Relaxed point defects in Sr3Al3Ge2SbO14 (P321)

Each is one defect in a periodic cell, named by the atoms that it adds and removes. Nearby atoms may have rearranged, and its site needn't be the most stable one. Unless it was free, the lattice is the bulk crystal's, which may come from another functional.

One O vacancy (Al18Ge12O83Sb6Sr18), relaxed in r2SCAN:
137
Lattice="0 0 10.1021 12.4666 7.1976 0 -12.4666 7.1976 0" pbc="T T T"
Sb 0.005 0.013 0.01
Sr -5.929 4.136 0.029
Sr -8.929 7.192 0.029
Sb -4.147 7.187 0.01
Sb 4.142 7.196 0.01
Sr 7.689 7.195 0.022
Sr -5.92 10.259 0.022
Sr 2.391 10.264 0.029
Sr -1.769 11.336 0.022
Sr -1.702 3.122 0.083
Sr 2.303 4.162 0.083
Sr -0.6 7.111 0.083
O -4.153 2.398 0.93
O 4.155 2.402 0.93
O -0.003 9.595 0.93
O -1.317 0.883 1.205
O -4.252 5.614 1.213
O 4.049 5.616 1.205
O -11.047 7.906 1.213
O -2.733 7.897 1.205
O 5.567 7.893 1.208
O -5.464 8.072 1.208
O 2.832 8.072 1.213
O -0.103 12.825 1.208
O 0.537 3.319 1.722
O 6.722 5.038 1.703
O -1.549 5.073 1.722
O -7.302 6.048 1.701
O 1.013 6.003 1.722
O 9.313 6.055 1.703
O -3.568 10.5 1.703
O 4.733 10.498 1.701
O 2.569 12.245 1.701
Ge -8.311 4.798 2.426
Ge 8.311 4.798 2.424
Al 1.017 1.822 2.529
Al -3.086 5.406 2.529
Al 5.187 5.409 2.537
Al -6.218 7.194 2.539
Al 2.069 7.167 2.529
Al 10.402 7.198 2.537
Al -3.123 8.985 2.537
Al 5.184 8.986 2.539
Al 1.034 12.611 2.539
Ge -4.158 2.401 2.644
Ge -8.312 9.594 2.644
Ge 0.003 9.598 2.644
Ge 0 4.798 2.679
O 2.565 2.165 3.371
O -3.563 3.893 3.371
O 4.739 3.894 3.379
O -7.311 8.337 3.37
O 0.998 8.337 3.371
O 9.314 8.344 3.379
O -1.586 9.355 3.379
O 6.721 9.361 3.37
O 0.591 11.092 3.37
O -0.103 1.588 3.884
O -5.482 6.311 3.877
O 2.832 6.314 3.884
O -11.035 6.493 3.877
O -2.729 6.493 3.884
O 5.567 6.506 3.868
O -4.262 8.766 3.868
O 4.05 8.789 3.877
O -1.305 13.519 3.868
O -8.311 4.798 4.141
O 8.311 4.798 4.138
Sr -1.861 2.976 5.073
Sr -5.936 4.126 5.071
Sr 2.509 4.098 5.073
Sb -12.452 7.197 5.067
Sr -8.916 7.192 5.071
Sb -4.164 7.186 5.067
Sb 4.149 7.211 5.067
Sr 7.684 7.183 5.073
Sr -0.648 7.322 5.073
Sr -5.907 10.26 5.073
Sr 2.385 10.275 5.071
Sr -1.777 11.347 5.073
O -8.292 9.6 5.994
O -0.013 9.612 5.994
O 8.304 9.578 5.994
O -1.314 0.869 6.264
O -4.263 5.607 6.264
O 4.06 5.625 6.264
O -11.036 7.9 6.264
O -2.746 7.901 6.264
O 5.571 7.904 6.264
O -5.476 8.07 6.264
O 2.832 8.086 6.264
O -0.096 12.816 6.264
O 0.561 3.298 6.659
O -1.58 5.063 6.659
O 6.739 5.097 6.729
O -7.296 6.04 6.749
O 1.019 6.034 6.659
O 9.356 6.011 6.729
O -3.628 10.485 6.729
O 4.723 10.496 6.749
O 2.573 12.254 6.749
Ge 0 4.798 7.401
Ge -8.311 4.798 7.478
Ge 8.311 4.798 7.464
Al 1.026 1.819 7.568
Al -3.093 5.399 7.568
Al 5.209 5.421 7.587
Al -6.227 7.19 7.597
Al 2.067 7.176 7.568
Al 10.401 7.174 7.587
Al -3.144 8.998 7.587
Al 5.185 8.995 7.597
Al 1.042 12.605 7.597
Ge 4.16 2.412 7.715
Ge -0.014 9.594 7.715
Ge 8.32 9.586 7.715
O 2.549 2.243 8.402
O -3.487 3.869 8.402
O 4.816 3.889 8.408
O -7.343 8.317 8.425
O 0.938 8.283 8.402
O 9.27 8.28 8.408
O -1.62 9.424 8.408
O 6.719 9.398 8.425
O 0.624 11.075 8.425
O -0.102 1.593 8.909
O -5.473 6.307 8.926
O 2.826 6.313 8.909
O -11.037 6.502 8.926
O -2.725 6.489 8.909
O 5.572 6.517 8.918
O -4.274 8.765 8.918
O 4.043 8.783 8.926
O -1.298 13.509 8.918
O 0 4.798 9.113
O -8.311 4.798 9.194
O 8.311 4.798 9.18
